Relaxed structures from a DFT study of atomic Cl adsorbed on Rh(111) precovered with 4.0 Cl per nm²

They can include metastable forms and reference structures, such as a clean host or a free molecule. Learned potentials proposed many of the starting structures, and made any amorphous part.

A slab (Cl4Rh64), relaxed in rev-vdW-DF2 with the first 32 atoms held:
68
Lattice="10.7803 0 0 -5.3901 9.336 0 0 0 22.5" pbc="T T F"
Rh 0 1.556 6
Rh 2.695 1.556 6
Rh 5.39 1.556 6
Rh 8.085 1.556 6
Rh -1.347 3.89 6
Rh 1.347 3.89 6
Rh 4.043 3.89 6
Rh 6.738 3.89 6
Rh -2.695 6.224 6
Rh 0 6.224 6
Rh 2.695 6.224 6
Rh 5.39 6.224 6
Rh -4.043 8.558 6
Rh -1.348 8.558 6
Rh 1.348 8.558 6
Rh 4.043 8.558 6
Rh 1.347 0.778 8.2
Rh 4.043 0.778 8.2
Rh 6.738 0.778 8.2
Rh 9.433 0.778 8.2
Rh 0 3.112 8.2
Rh 2.695 3.112 8.2
Rh 5.39 3.112 8.2
Rh 8.085 3.112 8.2
Rh -1.347 5.446 8.2
Rh 1.347 5.446 8.2
Rh 4.043 5.446 8.2
Rh 6.738 5.446 8.2
Rh -2.695 7.78 8.2
Rh 0 7.78 8.2
Rh 2.695 7.78 8.2
Rh 5.39 7.78 8.2
Rh 0.002 -0.001 10.43
Rh 2.693 0.003 10.36
Rh 5.392 -0.001 10.43
Rh 8.084 0.003 10.36
Rh 1.343 2.337 10.355
Rh 4.039 2.334 10.36
Rh 6.733 2.337 10.355
Rh 9.43 2.334 10.36
Rh -2.693 4.667 10.43
Rh -0.002 4.671 10.36
Rh 2.697 4.667 10.43
Rh 5.388 4.671 10.36
Rh -1.352 7.005 10.355
Rh 1.344 7.002 10.36
Rh 4.038 7.005 10.355
Rh 6.734 7.002 10.36
Rh 2.692 1.558 12.514
Rh 8.082 1.558 12.514
Rh -0.003 6.226 12.514
Rh 5.387 6.226 12.514
Rh -0.002 1.533 12.558
Rh 5.388 1.533 12.558
Rh -1.375 3.906 12.56
Rh 1.367 3.904 12.558
Rh 4.015 3.906 12.56
Rh 6.757 3.904 12.558
Rh -2.697 6.201 12.558
Rh 2.693 6.201 12.558
Rh -4.07 8.574 12.56
Rh -1.328 8.572 12.558
Rh 1.32 8.574 12.56
Rh 4.062 8.572 12.558
Cl -0.01 3.118 14.412
Cl 5.378 3.12 14.412
Cl -2.708 7.787 14.412
Cl 2.686 7.787 14.412

A slab (Cl4Rh64), relaxed in rev-vdW-DF2 with the first 32 atoms held:
68
Lattice="10.7803 0 0 -5.3901 9.336 0 0 0 22.5" pbc="T T F"
Rh 0 1.556 6
Rh 2.695 1.556 6
Rh 5.39 1.556 6
Rh 8.085 1.556 6
Rh -1.347 3.89 6
Rh 1.347 3.89 6
Rh 4.043 3.89 6
Rh 6.738 3.89 6
Rh -2.695 6.224 6
Rh 0 6.224 6
Rh 2.695 6.224 6
Rh 5.39 6.224 6
Rh -4.043 8.558 6
Rh -1.348 8.558 6
Rh 1.348 8.558 6
Rh 4.043 8.558 6
Rh 1.347 0.778 8.2
Rh 4.043 0.778 8.2
Rh 6.738 0.778 8.2
Rh 9.433 0.778 8.2
Rh 0 3.112 8.2
Rh 2.695 3.112 8.2
Rh 5.39 3.112 8.2
Rh 8.085 3.112 8.2
Rh -1.347 5.446 8.2
Rh 1.347 5.446 8.2
Rh 4.043 5.446 8.2
Rh 6.738 5.446 8.2
Rh -2.695 7.78 8.2
Rh 0 7.78 8.2
Rh 2.695 7.78 8.2
Rh 5.39 7.78 8.2
Rh 2.693 0.004 10.355
Rh 5.403 0.008 10.406
Rh 8.082 0.002 10.355
Rh -1.335 2.342 10.406
Rh 1.345 2.336 10.355
Rh 4.029 2.328 10.385
Rh 6.736 2.338 10.355
Rh -0.002 4.672 10.355
Rh 2.708 4.676 10.406
Rh 5.387 4.67 10.355
Rh 8.072 4.662 10.385
Rh -4.03 7.01 10.406
Rh -1.35 7.004 10.355
Rh 1.334 6.996 10.385
Rh 4.041 7.006 10.355
Rh 5.377 9.33 10.385
Rh 2.699 1.561 12.544
Rh 8.093 1.565 12.517
Rh 1.355 3.899 12.517
Rh 6.741 3.895 12.544
Rh 0.004 6.229 12.544
Rh 5.398 6.233 12.517
Rh -1.34 8.567 12.517
Rh 4.046 8.563 12.544
Rh 5.392 1.526 12.559
Rh -0.034 1.577 12.559
Rh -1.346 3.86 12.559
Rh 4.009 3.912 12.559
Rh -2.729 6.245 12.559
Rh 2.697 6.194 12.559
Rh -4.041 8.528 12.559
Rh 1.314 8.579 12.559
Cl 1.335 0.784 14.407
Cl 5.377 3.119 14.407
Cl -1.36 5.452 14.407
Cl 2.682 7.787 14.407

A slab (Cl4Rh64), relaxed in rev-vdW-DF2 with the first 32 atoms held:
68
Lattice="10.7803 0 0 -5.3901 9.336 0 0 0 22.5" pbc="T T F"
Rh 0 1.556 6
Rh 2.695 1.556 6
Rh 5.39 1.556 6
Rh 8.085 1.556 6
Rh -1.347 3.89 6
Rh 1.347 3.89 6
Rh 4.043 3.89 6
Rh 6.738 3.89 6
Rh -2.695 6.224 6
Rh 0 6.224 6
Rh 2.695 6.224 6
Rh 5.39 6.224 6
Rh -4.043 8.558 6
Rh -1.348 8.558 6
Rh 1.348 8.558 6
Rh 4.043 8.558 6
Rh 1.347 0.778 8.2
Rh 4.043 0.778 8.2
Rh 6.738 0.778 8.2
Rh 9.433 0.778 8.2
Rh 0 3.112 8.2
Rh 2.695 3.112 8.2
Rh 5.39 3.112 8.2
Rh 8.085 3.112 8.2
Rh -1.347 5.446 8.2
Rh 1.347 5.446 8.2
Rh 4.043 5.446 8.2
Rh 6.738 5.446 8.2
Rh -2.695 7.78 8.2
Rh 0 7.78 8.2
Rh 2.695 7.78 8.2
Rh 5.39 7.78 8.2
Rh 1.344 7.007 10.35
Rh 5.394 -0.001 10.367
Rh 8.073 -0.001 10.373
Rh 10.772 0 10.353
Rh 1.348 2.319 10.4
Rh 4.042 2.337 10.359
Rh 6.738 2.334 10.428
Rh 9.427 2.338 10.358
Rh -0.008 4.678 10.37
Rh 2.695 4.679 10.364
Rh 5.388 4.669 10.359
Rh 8.079 4.672 10.356
Rh -1.355 7.004 10.421
Rh 4.051 7.004 10.418
Rh 6.734 7.004 10.363
Rh -2.694 9.333 10.355
Rh -1.329 3.903 12.516
Rh 1.345 3.878 12.509
Rh 4.015 3.904 12.516
Rh -1.373 8.542 12.546
Rh 4.061 8.541 12.544
Rh -4.048 8.561 12.512
Rh 0.02 1.58 12.554
Rh 2.66 1.583 12.558
Rh 5.403 1.579 12.558
Rh 8.059 1.579 12.561
Rh 6.735 3.865 12.56
Rh -2.675 6.231 12.56
Rh -0.006 6.209 12.568
Rh 2.694 6.208 12.574
Rh 5.361 6.233 12.562
Rh 1.343 8.55 12.552
Cl 4.021 0.793 14.403
Cl 9.427 0.796 14.406
Cl 6.73 5.446 14.41
Cl 1.354 7 14.45

A slab (Cl4Rh64), relaxed in rev-vdW-DF2 with the first 32 atoms held:
68
Lattice="10.7803 0 0 -5.3901 9.336 0 0 0 22.5" pbc="T T F"
Rh 0 1.556 6
Rh 2.695 1.556 6
Rh 5.39 1.556 6
Rh 8.085 1.556 6
Rh -1.347 3.89 6
Rh 1.347 3.89 6
Rh 4.043 3.89 6
Rh 6.738 3.89 6
Rh -2.695 6.224 6
Rh 0 6.224 6
Rh 2.695 6.224 6
Rh 5.39 6.224 6
Rh -4.043 8.558 6
Rh -1.348 8.558 6
Rh 1.348 8.558 6
Rh 4.043 8.558 6
Rh 1.347 0.778 8.2
Rh 4.043 0.778 8.2
Rh 6.738 0.778 8.2
Rh 9.433 0.778 8.2
Rh 0 3.112 8.2
Rh 2.695 3.112 8.2
Rh 5.39 3.112 8.2
Rh 8.085 3.112 8.2
Rh -1.347 5.446 8.2
Rh 1.347 5.446 8.2
Rh 4.043 5.446 8.2
Rh 6.738 5.446 8.2
Rh -2.695 7.78 8.2
Rh 0 7.78 8.2
Rh 2.695 7.78 8.2
Rh 5.39 7.78 8.2
Rh 4.039 2.339 10.35
Rh 2.687 0.01 10.37
Rh 5.391 0.012 10.364
Rh 8.083 0.001 10.359
Rh 10.775 0.004 10.356
Rh 1.34 2.337 10.422
Rh 6.746 2.337 10.418
Rh 9.429 2.336 10.363
Rh 0.001 4.666 10.355
Rh 2.699 4.667 10.367
Rh 5.378 4.668 10.372
Rh 8.077 4.668 10.353
Rh -1.347 6.988 10.4
Rh 1.347 7.006 10.359
Rh 4.043 7.003 10.428
Rh 6.732 7.006 10.358
Rh -1.353 3.893 12.511
Rh 1.322 3.874 12.546
Rh 6.756 3.873 12.544
Rh -1.351 8.547 12.51
Rh -4.024 8.572 12.516
Rh 1.32 8.572 12.516
Rh 2.689 1.541 12.569
Rh 5.389 1.54 12.575
Rh 0.02 1.563 12.559
Rh 8.056 1.565 12.562
Rh 4.039 3.882 12.551
Rh -2.675 6.248 12.554
Rh 2.708 6.247 12.558
Rh 5.365 6.247 12.561
Rh -0.035 6.251 12.558
Rh 4.04 8.533 12.56
Cl 9.425 0.778 14.409
Cl 1.327 5.461 14.402
Cl 6.732 5.464 14.405
Cl 4.05 2.336 14.45

A slab (Cl5Rh64), relaxed in rev-vdW-DF2 with the first 32 atoms held:
69
Lattice="10.7803 0 0 -5.3901 9.336 0 0 0 22.5" pbc="T T F"
Rh 0 1.556 6
Rh 2.695 1.556 6
Rh 5.39 1.556 6
Rh 8.085 1.556 6
Rh -1.347 3.89 6
Rh 1.347 3.89 6
Rh 4.043 3.89 6
Rh 6.738 3.89 6
Rh -2.695 6.224 6
Rh 0 6.224 6
Rh 2.695 6.224 6
Rh 5.39 6.224 6
Rh -4.043 8.558 6
Rh -1.348 8.558 6
Rh 1.348 8.558 6
Rh 4.043 8.558 6
Rh 1.347 0.778 8.2
Rh 4.043 0.778 8.2
Rh 6.738 0.778 8.2
Rh 9.433 0.778 8.2
Rh 0 3.112 8.2
Rh 2.695 3.112 8.2
Rh 5.39 3.112 8.2
Rh 8.085 3.112 8.2
Rh -1.347 5.446 8.2
Rh 1.347 5.446 8.2
Rh 4.043 5.446 8.2
Rh 6.738 5.446 8.2
Rh -2.695 7.78 8.2
Rh 0 7.78 8.2
Rh 2.695 7.78 8.2
Rh 5.39 7.78 8.2
Rh 6.736 2.338 10.345
Rh -0.009 4.669 10.35
Rh 2.687 0.003 10.356
Rh 5.393 0.003 10.387
Rh 8.084 0.009 10.361
Rh -1.337 2.334 10.411
Rh 1.346 2.335 10.358
Rh 4.036 2.334 10.422
Rh 2.698 4.679 10.381
Rh 5.394 4.667 10.364
Rh 8.074 4.667 10.368
Rh -1.361 7.006 10.354
Rh 1.338 6.995 10.378
Rh 4.046 7.004 10.365
Rh 6.735 7.003 10.43
Rh 5.374 9.326 10.387
Rh -1.326 3.868 12.543
Rh 1.351 3.892 12.512
Rh 6.743 3.872 12.536
Rh -0.002 6.23 12.536
Rh 2.657 6.21 12.531
Rh -1.348 8.57 12.513
Rh 1.302 8.563 12.53
Rh 4.041 8.569 12.548
Rh 5.378 1.547 12.565
Rh -0.02 1.571 12.556
Rh 2.713 1.57 12.557
Rh 8.091 1.57 12.554
Rh 4.024 3.891 12.565
Rh -2.717 6.247 12.56
Rh 5.412 6.205 12.572
Rh -4.046 8.528 12.562
Cl 1.344 0.783 14.411
Cl -1.35 5.455 14.404
Cl 2.628 7.895 14.408
Cl 6.768 2.221 14.457
Cl 4.627 5.084 14.547

A slab (Cl5Rh64), relaxed in rev-vdW-DF2 with the first 32 atoms held:
69
Lattice="10.7803 0 0 -5.3901 9.336 0 0 0 22.5" pbc="T T F"
Rh 0 1.556 6
Rh 2.695 1.556 6
Rh 5.39 1.556 6
Rh 8.085 1.556 6
Rh -1.347 3.89 6
Rh 1.347 3.89 6
Rh 4.043 3.89 6
Rh 6.738 3.89 6
Rh -2.695 6.224 6
Rh 0 6.224 6
Rh 2.695 6.224 6
Rh 5.39 6.224 6
Rh -4.043 8.558 6
Rh -1.348 8.558 6
Rh 1.348 8.558 6
Rh 4.043 8.558 6
Rh 1.347 0.778 8.2
Rh 4.043 0.778 8.2
Rh 6.738 0.778 8.2
Rh 9.433 0.778 8.2
Rh 0 3.112 8.2
Rh 2.695 3.112 8.2
Rh 5.39 3.112 8.2
Rh 8.085 3.112 8.2
Rh -1.347 5.446 8.2
Rh 1.347 5.446 8.2
Rh 4.043 5.446 8.2
Rh 6.738 5.446 8.2
Rh -2.695 7.78 8.2
Rh 0 7.78 8.2
Rh 2.695 7.78 8.2
Rh 5.39 7.78 8.2
Rh 6.734 2.338 10.346
Rh 2.693 0.008 10.352
Rh 5.4 0.002 10.392
Rh 8.085 0.01 10.364
Rh -1.339 2.334 10.414
Rh 1.342 2.339 10.365
Rh 4.034 2.323 10.398
Rh 0.006 4.662 10.374
Rh 2.697 4.679 10.374
Rh 5.384 4.657 10.386
Rh 8.077 4.663 10.371
Rh -4.027 7.005 10.398
Rh -1.351 7.002 10.351
Rh 1.334 7 10.376
Rh 4.041 7.005 10.353
Rh 5.376 9.329 10.378
Rh 2.718 1.529 12.533
Rh -1.33 3.868 12.546
Rh -0.007 6.243 12.535
Rh 2.703 6.226 12.527
Rh 5.41 6.221 12.512
Rh -1.344 8.567 12.514
Rh 1.31 8.563 12.542
Rh 4.051 8.563 12.541
Rh 5.382 1.549 12.565
Rh -0.028 1.56 12.557
Rh 8.083 1.575 12.562
Rh 1.358 3.905 12.562
Rh 4.034 3.919 12.571
Rh 6.708 3.894 12.556
Rh -2.729 6.244 12.558
Rh -4.046 8.519 12.553
Cl 1.294 0.707 14.408
Cl 6.736 2.328 14.45
Cl -1.36 5.461 14.401
Cl 2.687 7.851 14.411
Cl 2.705 3.966 14.551

A slab (Cl5Rh64), relaxed in rev-vdW-DF2 with the first 32 atoms held:
69
Lattice="10.7803 0 0 -5.3901 9.336 0 0 0 22.5" pbc="T T F"
Rh 0 1.556 6
Rh 2.695 1.556 6
Rh 5.39 1.556 6
Rh 8.085 1.556 6
Rh -1.347 3.89 6
Rh 1.347 3.89 6
Rh 4.043 3.89 6
Rh 6.738 3.89 6
Rh -2.695 6.224 6
Rh 0 6.224 6
Rh 2.695 6.224 6
Rh 5.39 6.224 6
Rh -4.043 8.558 6
Rh -1.348 8.558 6
Rh 1.348 8.558 6
Rh 4.043 8.558 6
Rh 1.347 0.778 8.2
Rh 4.043 0.778 8.2
Rh 6.738 0.778 8.2
Rh 9.433 0.778 8.2
Rh 0 3.112 8.2
Rh 2.695 3.112 8.2
Rh 5.39 3.112 8.2
Rh 8.085 3.112 8.2
Rh -1.347 5.446 8.2
Rh 1.347 5.446 8.2
Rh 4.043 5.446 8.2
Rh 6.738 5.446 8.2
Rh -2.695 7.78 8.2
Rh 0 7.78 8.2
Rh 2.695 7.78 8.2
Rh 5.39 7.78 8.2
Rh 6.736 2.338 10.345
Rh -0.01 4.67 10.349
Rh 5.399 0 10.397
Rh 8.083 0.009 10.365
Rh -1.339 2.334 10.41
Rh 1.343 2.331 10.355
Rh 4.035 2.327 10.41
Rh 2.695 4.669 10.352
Rh 5.393 4.668 10.361
Rh 8.075 4.668 10.37
Rh -1.354 7.005 10.356
Rh 1.348 6.99 10.405
Rh 4.042 7.01 10.366
Rh 6.735 7.001 10.428
Rh -2.699 9.334 10.357
Rh 5.375 9.326 10.385
Rh 8.08 1.583 12.548
Rh -1.329 3.873 12.544
Rh 1.34 3.885 12.505
Rh 4.016 3.862 12.531
Rh 6.737 3.888 12.538
Rh 0.009 6.236 12.548
Rh 2.664 6.198 12.532
Rh -1.337 8.565 12.518
Rh -0.021 1.575 12.552
Rh 2.712 1.56 12.554
Rh 5.372 1.555 12.562
Rh -2.723 6.248 12.563
Rh 5.409 6.229 12.559
Rh -4.046 8.53 12.561
Rh 1.33 8.556 12.567
Rh 4.024 8.58 12.566
Cl 1.342 0.781 14.409
Cl 4.075 5.354 14.408
Cl -1.349 5.464 14.406
Cl 6.663 2.421 14.451
Cl 2.671 8.508 14.545

A slab (Cl5Rh64), relaxed in rev-vdW-DF2 with the first 32 atoms held:
69
Lattice="10.7803 0 0 -5.3901 9.336 0 0 0 22.5" pbc="T T F"
Rh 0 1.556 6
Rh 2.695 1.556 6
Rh 5.39 1.556 6
Rh 8.085 1.556 6
Rh -1.347 3.89 6
Rh 1.347 3.89 6
Rh 4.043 3.89 6
Rh 6.738 3.89 6
Rh -2.695 6.224 6
Rh 0 6.224 6
Rh 2.695 6.224 6
Rh 5.39 6.224 6
Rh -4.043 8.558 6
Rh -1.348 8.558 6
Rh 1.348 8.558 6
Rh 4.043 8.558 6
Rh 1.347 0.778 8.2
Rh 4.043 0.778 8.2
Rh 6.738 0.778 8.2
Rh 9.433 0.778 8.2
Rh 0 3.112 8.2
Rh 2.695 3.112 8.2
Rh 5.39 3.112 8.2
Rh 8.085 3.112 8.2
Rh -1.347 5.446 8.2
Rh 1.347 5.446 8.2
Rh 4.043 5.446 8.2
Rh 6.738 5.446 8.2
Rh -2.695 7.78 8.2
Rh 0 7.78 8.2
Rh 2.695 7.78 8.2
Rh 5.39 7.78 8.2
Rh 10.773 0.008 10.345
Rh 2.685 0.011 10.39
Rh 1.337 2.335 10.368
Rh 4.053 2.325 10.37
Rh 9.423 2.339 10.417
Rh 6.741 2.35 10.379
Rh -2.692 4.668 10.364
Rh 0.01 4.662 10.373
Rh 2.688 4.669 10.351
Rh 5.374 4.668 10.374
Rh -4.036 7.007 10.364
Rh -1.359 6.994 10.386
Rh 1.334 7.013 10.403
Rh 4.049 7.008 10.386
Rh -0.004 9.335 10.355
Rh 2.696 9.335 10.368
Rh 2.716 1.527 12.541
Rh 5.378 1.553 12.539
Rh 8.092 1.589 12.547
Rh 1.346 3.902 12.533
Rh 4.043 3.902 12.534
Rh 6.73 3.885 12.544
Rh 2.692 6.25 12.516
Rh 5.344 6.225 12.535
Rh -2.698 6.263 12.536
Rh -1.364 8.553 12.52
Rh -0.018 1.551 12.555
Rh -1.321 3.886 12.572
Rh 0.012 6.231 12.578
Rh 1.335 8.522 12.556
Rh 4.045 8.544 12.557
Rh -4.035 8.577 12.559
Cl 6.726 0.778 14.402
Cl 2.744 3.088 14.41
Cl 6.637 5.446 14.403
Cl -5.385 9.329 14.447
Cl -0.627 5.058 14.558

A slab (Cl5Rh64), relaxed in rev-vdW-DF2 with the first 32 atoms held:
69
Lattice="10.7803 0 0 -5.3901 9.336 0 0 0 22.5" pbc="T T F"
Rh 0 1.556 6
Rh 2.695 1.556 6
Rh 5.39 1.556 6
Rh 8.085 1.556 6
Rh -1.347 3.89 6
Rh 1.347 3.89 6
Rh 4.043 3.89 6
Rh 6.738 3.89 6
Rh -2.695 6.224 6
Rh 0 6.224 6
Rh 2.695 6.224 6
Rh 5.39 6.224 6
Rh -4.043 8.558 6
Rh -1.348 8.558 6
Rh 1.348 8.558 6
Rh 4.043 8.558 6
Rh 1.347 0.778 8.2
Rh 4.043 0.778 8.2
Rh 6.738 0.778 8.2
Rh 9.433 0.778 8.2
Rh 0 3.112 8.2
Rh 2.695 3.112 8.2
Rh 5.39 3.112 8.2
Rh 8.085 3.112 8.2
Rh -1.347 5.446 8.2
Rh 1.347 5.446 8.2
Rh 4.043 5.446 8.2
Rh 6.738 5.446 8.2
Rh -2.695 7.78 8.2
Rh 0 7.78 8.2
Rh 2.695 7.78 8.2
Rh 5.39 7.78 8.2
Rh 2.692 4.671 10.347
Rh 5.389 0.004 10.358
Rh 8.087 -0.001 10.427
Rh 10.773 0.009 10.365
Rh -1.337 2.328 10.38
Rh 1.342 2.342 10.368
Rh 4.029 2.336 10.392
Rh 6.736 2.329 10.36
Rh -0.007 4.67 10.413
Rh 5.402 4.663 10.408
Rh 8.084 4.665 10.356
Rh -1.347 7.001 10.353
Rh 1.352 7.003 10.366
Rh 4.031 7.002 10.365
Rh 6.73 7.007 10.35
Rh -2.694 9.324 10.404
Rh 5.372 1.566 12.52
Rh 1.341 3.918 12.543
Rh -2.698 6.221 12.506
Rh -0.022 6.209 12.544
Rh 2.69 6.222 12.543
Rh 5.41 6.197 12.531
Rh -4.02 8.531 12.529
Rh 8.083 1.528 12.561
Rh 0.013 1.577 12.566
Rh 2.706 1.554 12.569
Rh -1.334 3.91 12.553
Rh 4.052 3.884 12.566
Rh 6.714 3.896 12.556
Rh -1.367 8.57 12.554
Rh 1.363 8.582 12.56
Rh 4.013 8.566 12.561
Cl 8.076 3.116 14.409
Cl 5.328 7.696 14.407
Cl -0.018 7.793 14.405
Cl 1.363 1.524 14.545
Cl 2.811 4.759 14.457
